Relaxed structures from a DFT study of these cases:
- RuO4 adsorbed on a full inhibitor layer of benzotriazole (bound by benzotriazole → C6H4N3* + ½ H2; 4.7 per nm²) on bare Cu(111)
- the reaction [C6H3N3]H* + RuO4 → [C6H3N3]ORuO2(OH)* at a full inhibitor layer of benzotriazole (bound by benzotriazole → C6H4N3* + ½ H2; 4.7 per nm²) on bare Cu(111)
- the reaction RuO4 → RuO3* + O* at a full inhibitor layer of benzotriazole (bound by benzotriazole → C6H4N3* + ½ H2; 4.7 per nm²) on bare Cu(111)
- the reaction RuO4 → RuO4* (between the inhibitors) at a full inhibitor layer of benzotriazole (bound by benzotriazole → C6H4N3* + ½ H2; 4.7 per nm²) on bare Cu(111)
- RuO4 adsorbed on a full inhibitor layer of benzotriazole (bound by benzotriazole → C6H4N3* + ½ H2; 4.7 per nm²), less one molecule per cell, on bare Cu(111)
- the reaction RuO4 → RuO3* + O* at a full inhibitor layer of benzotriazole (bound by benzotriazole → C6H4N3* + ½ H2; 4.7 per nm²), less one molecule per cell, on bare Cu(111)
- the reaction RuO4 → RuO4* (between the inhibitors) at a full inhibitor layer of benzotriazole (bound by benzotriazole → C6H4N3* + ½ H2; 4.7 per nm²), less one molecule per cell, on bare Cu(111)

They can include metastable forms and reference structures, such as a clean host or a free molecule. Learned potentials proposed many of the starting structures, and made any amorphous part.

A slab (C36Cu108H24N18O4Ru, net moment 1 μB), relaxed in r2SCAN+rVV10 with the first 54 atoms held:
191
Lattice="13.0813 0 0 -6.5407 11.3288 0 0 0 30" pbc="T T F"
Cu 2.907 0 6
Cu 7.267 0 6
Cu 11.628 0 6
Cu 0.727 1.259 6
Cu 5.087 1.259 6
Cu 9.448 1.259 6
Cu -1.454 2.518 6
Cu 2.907 2.518 6
Cu 7.267 2.518 6
Cu 0.727 3.776 6
Cu 5.087 3.776 6
Cu 9.448 3.776 6
Cu -1.454 5.035 6
Cu 2.907 5.035 6
Cu 7.267 5.035 6
Cu -3.634 6.294 6
Cu 0.727 6.294 6
Cu 5.087 6.294 6
Cu -1.454 7.553 6
Cu 2.907 7.553 6
Cu 7.267 7.553 6
Cu -3.634 8.811 6
Cu 0.727 8.811 6
Cu 5.087 8.811 6
Cu -5.814 10.07 6
Cu -1.453 10.07 6
Cu 2.907 10.07 6
Cu 1.454 0 8.056
Cu 5.814 0 8.056
Cu 10.174 0 8.056
Cu -0.727 1.259 8.056
Cu 3.634 1.259 8.056
Cu 7.994 1.259 8.056
Cu 1.454 2.518 8.056
Cu 5.814 2.518 8.056
Cu 10.174 2.518 8.056
Cu -0.727 3.776 8.056
Cu 3.634 3.776 8.056
Cu 7.994 3.776 8.056
Cu -2.907 5.035 8.056
Cu 1.454 5.035 8.056
Cu 5.814 5.035 8.056
Cu -0.727 6.294 8.056
Cu 3.634 6.294 8.056
Cu 7.994 6.294 8.056
Cu -2.907 7.553 8.056
Cu 1.454 7.553 8.056
Cu 5.814 7.553 8.056
Cu -5.087 8.811 8.056
Cu -0.727 8.811 8.056
Cu 3.634 8.811 8.056
Cu -2.907 10.07 8.056
Cu 1.454 10.07 8.056
Cu 5.814 10.07 8.056
Cu 4.353 -0.001 10.111
Cu 2.162 1.244 10.067
Cu 6.545 1.242 10.12
Cu 10.923 1.243 10.109
Cu -0.019 2.491 10.127
Cu 4.379 2.495 10.099
Cu 8.702 2.523 10.112
Cu 2.153 3.776 10.076
Cu 6.52 3.76 10.085
Cu -0.031 5.04 10.134
Cu 4.346 4.991 10.113
Cu 8.739 5.015 10.1
Cu -2.195 6.265 10.075
Cu 2.169 6.277 10.145
Cu 6.535 6.299 10.082
Cu 0.007 7.534 10.11
Cu 4.323 7.531 10.087
Cu -2.22 8.797 10.089
Cu 6.54 8.791 10.098
Cu -4.364 10.065 10.104
Cu 0.009 10.056 10.087
Cu 4.326 10.06 10.12
Cu 2.185 11.306 10.069
Cu 6.533 11.294 10.112
Cu 10.911 3.737 10.177
Cu 8.709 7.541 10.153
Cu 2.164 8.792 10.158
Cu 9.462 1.258 12.035
Cu 2.918 2.479 12.006
Cu 7.255 5.042 12.036
Cu -1.499 7.559 12.049
Cu 7.319 0.039 12.103
Cu 0.717 1.188 12.121
Cu 0.66 3.786 12.087
Cu -3.646 6.33 12.148
Cu 5.08 6.261 12.073
Cu 5.077 8.766 12.076
Cu -1.462 10.03 12.068
Cu 7.283 10.013 12.133
Cu 5.089 11.206 12.139
Cu 2.931 0.004 12.164
Cu 5.104 1.124 12.179
Cu 7.285 2.562 12.159
Cu 9.408 3.699 12.18
Cu 5.12 3.763 12.228
Cu 2.911 5.04 12.156
Cu -1.494 5.086 12.196
Cu 0.67 6.266 12.21
Cu 7.181 7.461 12.198
Cu 2.975 7.564 12.197
Cu 0.625 8.744 12.159
Cu -3.594 8.863 12.208
Cu 2.897 10.087 12.218
Cu 11.624 2.495 12.292
O 3.487 3.693 13.527
O 2.124 1.236 13.55
N -2.763 5.553 13.846
N 1.614 10.584 13.837
N 6.288 2.786 13.885
O 0.8 3.651 13.941
N -4.622 9.086 13.921
N 11.765 0.349 14.002
N 5.591 1.618 14.038
N 9.67 4.345 14.018
N 2.49 7.17 14.04
N 7.558 8.058 14.027
N 0.753 9.517 13.966
N 11.81 1.698 14.134
N 1.317 6.486 14.055
Ru 2.208 2.801 14.666
H 7.036 5.43 14.792
H 9.439 1.611 14.908
H -1.548 7.957 14.913
C 6.183 3.447 15.074
C -2.655 6.09 15.101
N 5.418 11.024 15.115
H -2.921 11.109 15.106
C 1.675 11.154 15.081
N 5.098 1.48 15.233
N 9.376 4.099 15.248
N 7.185 7.826 15.245
N 0.289 9.378 15.164
C -4.412 9.523 15.196
N 0.884 6.225 15.254
C 2.822 7.38 15.336
H 4.64 8.581 15.348
C -1.031 1.926 15.454
C 6.542 4.737 15.461
C 8.857 0.966 15.553
C -2.054 7.256 15.566
H -0.863 4.076 15.728
C -3.572 10.503 15.72
C 5.46 2.596 15.932
C 3.874 8.084 15.93
C 0.851 10.372 15.915
C 9.818 5.168 15.976
C 7.857 8.721 16.025
C 12.13 0.653 16.068
C 1.8 6.771 16.102
C -0.88 3.103 16.199
O 2.353 2.671 16.326
C 6.196 5.118 16.738
C 8.688 1.264 16.889
C -2.08 7.459 16.928
H 6.427 6.127 17.054
C -3.597 10.667 17.089
C 5.147 2.978 17.241
H 9.172 2.148 17.286
C 3.864 8.142 17.307
H -1.612 8.35 17.327
C 0.693 10.677 17.269
C 12.33 0.524 17.447
C 9.776 5.396 17.354
C 7.852 8.89 17.413
H 3.577 0.1 17.528
C 1.817 6.829 17.5
C -0.682 2.956 17.553
C 5.528 4.245 17.625
C 7.901 0.46 17.74
C -2.704 6.55 17.81
H 4.648 8.695 17.813
H 4.584 2.325 17.893
C -4.413 9.876 17.926
H 0.07 10.064 17.909
H 5.846 10.877 17.91
H 9.3 4.688 18.021
H 7.24 8.262 18.05
H 1.034 6.36 18.084
C 2.858 7.521 18.082
C -0.625 1.688 18.173
H -0.547 3.844 18.159
H 5.276 4.601 18.617
H 7.806 0.74 18.782
H -2.708 6.773 18.871
H -4.389 10.048 18.995
H -0.463 1.635 19.243
H 2.906 7.604 19.162

A slab (C36Cu108H24N18O4Ru), relaxed in r2SCAN+rVV10 with the first 54 atoms held:
191
Lattice="13.0813 0 0 -6.5407 11.3288 0 0 0 30" pbc="T T F"
Cu 2.907 0 6
Cu 7.267 0 6
Cu 11.628 0 6
Cu 0.727 1.259 6
Cu 5.087 1.259 6
Cu 9.448 1.259 6
Cu -1.454 2.518 6
Cu 2.907 2.518 6
Cu 7.267 2.518 6
Cu 0.727 3.776 6
Cu 5.087 3.776 6
Cu 9.448 3.776 6
Cu -1.454 5.035 6
Cu 2.907 5.035 6
Cu 7.267 5.035 6
Cu -3.634 6.294 6
Cu 0.727 6.294 6
Cu 5.087 6.294 6
Cu -1.454 7.553 6
Cu 2.907 7.553 6
Cu 7.267 7.553 6
Cu -3.634 8.811 6
Cu 0.727 8.811 6
Cu 5.087 8.811 6
Cu -5.814 10.07 6
Cu -1.453 10.07 6
Cu 2.907 10.07 6
Cu 1.454 0 8.056
Cu 5.814 0 8.056
Cu 10.174 0 8.056
Cu -0.727 1.259 8.056
Cu 3.634 1.259 8.056
Cu 7.994 1.259 8.056
Cu 1.454 2.518 8.056
Cu 5.814 2.518 8.056
Cu 10.174 2.518 8.056
Cu -0.727 3.776 8.056
Cu 3.634 3.776 8.056
Cu 7.994 3.776 8.056
Cu -2.907 5.035 8.056
Cu 1.454 5.035 8.056
Cu 5.814 5.035 8.056
Cu -0.727 6.294 8.056
Cu 3.634 6.294 8.056
Cu 7.994 6.294 8.056
Cu -2.907 7.553 8.056
Cu 1.454 7.553 8.056
Cu 5.814 7.553 8.056
Cu -5.087 8.811 8.056
Cu -0.727 8.811 8.056
Cu 3.634 8.811 8.056
Cu -2.907 10.07 8.056
Cu 1.454 10.07 8.056
Cu 5.814 10.07 8.056
Cu 4.341 0.001 10.125
Cu 6.543 1.242 10.132
Cu 10.916 1.249 10.1
Cu 2.187 1.26 10.118
Cu -0.023 2.505 10.097
Cu 4.362 2.491 10.148
Cu 8.711 2.521 10.093
Cu 2.168 3.756 10.103
Cu 6.54 3.764 10.067
Cu -0.024 5.037 10.145
Cu 4.352 5.01 10.077
Cu 8.745 5.025 10.087
Cu -2.191 6.27 10.082
Cu 2.159 6.291 10.111
Cu 6.53 6.302 10.089
Cu 0.004 7.543 10.102
Cu 4.327 7.531 10.085
Cu -2.212 8.8 10.081
Cu 2.167 8.8 10.141
Cu 6.55 8.787 10.119
Cu -4.365 10.052 10.123
Cu 0.009 10.066 10.098
Cu 4.321 10.054 10.105
Cu 2.169 11.309 10.088
Cu 6.527 11.298 10.09
Cu 10.915 3.75 10.159
Cu 8.712 7.53 10.151
Cu 0.659 1.232 12.044
Cu 9.433 1.263 12.033
Cu 7.29 5.067 12.032
Cu 7.293 2.577 12.134
Cu 9.401 3.716 12.133
Cu 0.648 3.801 12.12
Cu 5.208 3.804 12.143
Cu 2.878 5.081 12.084
Cu 5.088 6.273 12.095
Cu -1.467 7.541 12.051
Cu 0.636 8.731 12.149
Cu 5.078 8.767 12.08
Cu -1.456 10.017 12.065
Cu 7.218 10.004 12.141
Cu 5.025 11.221 12.11
Cu 7.292 0.04 12.176
Cu 5.076 1.122 12.199
Cu -1.468 5.077 12.22
Cu -3.613 6.291 12.158
Cu 0.683 6.255 12.192
Cu 7.206 7.49 12.24
Cu 2.968 7.591 12.165
Cu -3.569 8.802 12.185
Cu 2.876 10.088 12.206
Cu -3.605 11.306 12.208
Cu 3.002 2.518 12.273
Cu 11.589 2.513 12.255
O 3.773 3.992 13.287
O 1.295 2.608 13.461
O -5.081 11.114 13.547
N 6.45 2.573 13.91
N -2.588 5.375 13.917
N 1.642 10.514 13.873
N 11.55 0.37 13.979
N 5.887 1.333 14.024
N 9.674 4.27 13.974
N 1.473 6.273 13.999
N 2.578 7.061 13.989
N -4.092 8.467 14.031
N 0.852 9.394 13.976
N 11.712 1.713 14.091
N 7.853 7.728 14.091
Ru 2.076 1.264 14.505
H 6.898 5.259 14.873
H 9.371 1.55 15.031
C 6.253 3.189 15.101
C 1.762 10.992 15.15
N 5.242 11.04 15.079
N 5.416 1.101 15.217
N 9.295 3.969 15.169
C -2.446 5.782 15.216
N 1.159 5.837 15.186
H -1.058 7.463 15.233
N 0.498 9.126 15.189
H -2.122 10.228 15.182
C 2.984 7.161 15.274
N 7.348 7.657 15.294
H 4.679 8.531 15.297
C -3.873 8.93 15.28
C -0.975 1.925 15.373
C 6.471 4.503 15.521
H -0.505 4.044 15.569
C 8.892 0.815 15.662
C -1.681 6.786 15.804
C -2.9 9.788 15.795
C 5.626 2.238 15.935
C 4.004 7.908 15.871
C 12.128 0.653 15.998
O 2.661 1.519 16.018
C 9.861 4.896 15.995
C 2.079 6.379 16.031
C 1.054 10.096 15.975
C -0.587 3.082 16.058
C 8.175 8.396 16.084
C 6.084 4.814 16.804
C 8.796 1.005 17.024
H 6.211 5.833 17.149
C -2.985 10.073 17.14
C 5.263 2.56 17.249
C -1.734 6.873 17.179
C 4.08 7.841 17.244
C 12.482 0.512 17.344
C -0.237 2.922 17.38
C 9.788 5.015 17.385
C 2.186 6.312 17.425
C 0.973 10.291 17.356
H 9.244 1.892 17.457
C -4.96 8.676 17.455
H -2.261 10.754 17.572
C 5.502 3.851 17.663
H -1.15 7.641 17.672
H 4.84 8.42 17.756
H 5.957 10.866 17.814
C 8.131 0.086 17.863
H 4.776 1.833 17.885
H 0.076 3.791 17.946
C -0.253 1.661 18.02
H 9.168 4.346 17.968
H 1.496 5.716 18.009
C -2.536 6.012 17.96
C 3.191 7.051 18.011
C -3.991 9.518 17.961
H 0.443 9.588 17.987
H 7.347 8.25 18.082
H 5.209 4.155 18.661
H 8.093 0.284 18.928
H -2.553 6.146 19.035
H -4.005 9.772 19.015
H 0.038 1.601 19.062
H 3.303 7.039 19.089

A slab (C36Cu108H24N18O4Ru), relaxed in r2SCAN+rVV10 with the first 54 atoms held:
191
Lattice="13.0813 0 0 -6.5407 11.3288 0 0 0 30" pbc="T T F"
Cu 2.907 0 6
Cu 7.267 0 6
Cu 11.628 0 6
Cu 0.727 1.259 6
Cu 5.087 1.259 6
Cu 9.448 1.259 6
Cu -1.454 2.518 6
Cu 2.907 2.518 6
Cu 7.267 2.518 6
Cu 0.727 3.776 6
Cu 5.087 3.776 6
Cu 9.448 3.776 6
Cu -1.454 5.035 6
Cu 2.907 5.035 6
Cu 7.267 5.035 6
Cu -3.634 6.294 6
Cu 0.727 6.294 6
Cu 5.087 6.294 6
Cu -1.454 7.553 6
Cu 2.907 7.553 6
Cu 7.267 7.553 6
Cu -3.634 8.811 6
Cu 0.727 8.811 6
Cu 5.087 8.811 6
Cu -5.814 10.07 6
Cu -1.453 10.07 6
Cu 2.907 10.07 6
Cu 1.454 0 8.056
Cu 5.814 0 8.056
Cu 10.174 0 8.056
Cu -0.727 1.259 8.056
Cu 3.634 1.259 8.056
Cu 7.994 1.259 8.056
Cu 1.454 2.518 8.056
Cu 5.814 2.518 8.056
Cu 10.174 2.518 8.056
Cu -0.727 3.776 8.056
Cu 3.634 3.776 8.056
Cu 7.994 3.776 8.056
Cu -2.907 5.035 8.056
Cu 1.454 5.035 8.056
Cu 5.814 5.035 8.056
Cu -0.727 6.294 8.056
Cu 3.634 6.294 8.056
Cu 7.994 6.294 8.056
Cu -2.907 7.553 8.056
Cu 1.454 7.553 8.056
Cu 5.814 7.553 8.056
Cu -5.087 8.811 8.056
Cu -0.727 8.811 8.056
Cu 3.634 8.811 8.056
Cu -2.907 10.07 8.056
Cu 1.454 10.07 8.056
Cu 5.814 10.07 8.056
Cu 6.546 1.232 10.13
Cu 10.911 1.245 10.104
Cu 2.185 1.259 10.116
Cu -0.023 2.498 10.103
Cu 4.36 2.491 10.127
Cu 8.717 2.513 10.08
Cu 2.166 3.757 10.103
Cu 6.544 3.761 10.057
Cu -0.025 5.033 10.148
Cu 4.346 5.013 10.07
Cu 8.747 5.024 10.084
Cu -2.19 6.266 10.089
Cu 2.156 6.289 10.112
Cu 6.528 6.297 10.083
Cu 0.002 7.541 10.105
Cu 4.327 7.529 10.086
Cu -2.215 8.795 10.089
Cu 2.166 8.796 10.144
Cu 6.549 8.785 10.115
Cu -4.365 10.045 10.122
Cu 0.009 10.065 10.113
Cu 4.313 10.052 10.107
Cu -2.2 11.322 10.106
Cu 2.149 11.301 10.12
Cu 6.527 11.295 10.091
Cu -2.162 3.744 10.156
Cu 8.716 7.527 10.152
Cu 9.424 1.254 12.041
Cu 7.292 5.06 12.029
Cu 0.665 1.227 12.056
Cu 7.299 2.585 12.099
Cu 9.409 3.709 12.11
Cu 0.647 3.793 12.124
Cu 5.211 3.801 12.107
Cu 2.88 5.079 12.088
Cu 5.089 6.268 12.096
Cu -1.469 7.541 12.06
Cu 5.081 8.765 12.078
Cu -1.471 10.02 12.067
Cu 7.227 9.997 12.139
Cu 5.029 11.218 12.102
Cu 5.054 1.154 12.162
Cu -1.468 5.072 12.231
Cu -3.611 6.284 12.166
Cu 0.682 6.254 12.194
Cu 7.207 7.482 12.213
Cu 2.971 7.589 12.162
Cu 0.63 8.741 12.151
Cu -3.575 8.798 12.215
Cu 2.869 10.097 12.225
Cu -3.598 11.302 12.183
Cu 7.244 0.042 12.29
Cu 3.013 2.534 12.258
Cu 11.589 2.502 12.267
O 3.819 4.005 13.284
O 1.34 2.625 13.473
O -5.059 11.126 13.529
N 6.127 1.086 13.935
N 6.576 2.379 13.891
N -2.602 5.327 13.938
N 11.609 0.341 13.973
N 9.667 4.216 13.955
N 1.497 6.239 13.994
N 2.605 7.023 13.982
N 0.907 9.323 13.99
N 1.793 10.367 13.955
N 11.753 1.685 14.105
N 7.862 7.622 14.06
N -4.127 8.427 14.061
Ru 2.168 1.271 14.461
H 6.783 5.045 14.964
N 5.36 10.992 15.047
N 5.638 0.765 15.11
C 6.299 2.921 15.095
N 9.299 3.858 15.138
H 9.596 1.306 15.229
N 1.184 5.807 15.183
N 0.476 9.048 15.177
C 1.892 10.802 15.248
C -2.454 5.68 15.253
C 3.014 7.124 15.266
H -1.089 7.379 15.331
N 7.356 7.43 15.25
H 4.711 8.492 15.283
C -3.94 8.807 15.344
C -0.884 1.877 15.376
H -2.24 10.178 15.37
H -0.455 4.002 15.605
C 6.404 4.232 15.571
C 9.06 0.577 15.821
O 2.854 1.443 15.944
C 5.739 1.882 15.874
C -1.699 6.67 15.878
C 4.037 7.87 15.86
C -3.01 9.666 15.937
C 12.27 0.592 15.97
C 9.866 4.753 15.998
C 2.106 6.348 16.025
C 1.079 9.941 16.016
C -0.491 3.026 16.072
C 8.135 8.157 16.098
C 5.97 4.455 16.855
C 8.912 0.738 17.183
C 5.336 2.121 17.197
H 6.002 5.464 17.248
C 4.112 7.808 17.234
C 12.698 0.426 17.293
C -1.745 6.694 17.256
C -3.124 9.838 17.299
C -0.072 2.841 17.371
C 9.804 4.808 17.393
C 2.213 6.286 17.42
C 0.944 10.106 17.396
C 8.056 8.324 17.485
H 9.391 1.584 17.662
C 5.459 3.409 17.665
H 4.871 8.391 17.744
H 6.225 10.768 17.733
H 4.911 1.331 17.8
H -1.169 7.448 17.781
H -2.432 10.506 17.799
H 0.251 3.703 17.942
H 9.196 4.106 17.949
C -0.026 1.565 17.978
H 1.517 5.699 18.006
C -2.528 5.789 18.005
C 3.219 7.025 18.003
H 0.33 9.431 17.979
C 1.612 11.171 17.964
H 7.305 7.803 18.067
C -4.107 9.173 18.065
H 5.13 3.644 18.67
H 8.074 0.016 19.031
H 0.324 1.486 19.001
H -2.537 5.875 19.085
H 3.327 7.021 19.082
H -4.136 9.34 19.136
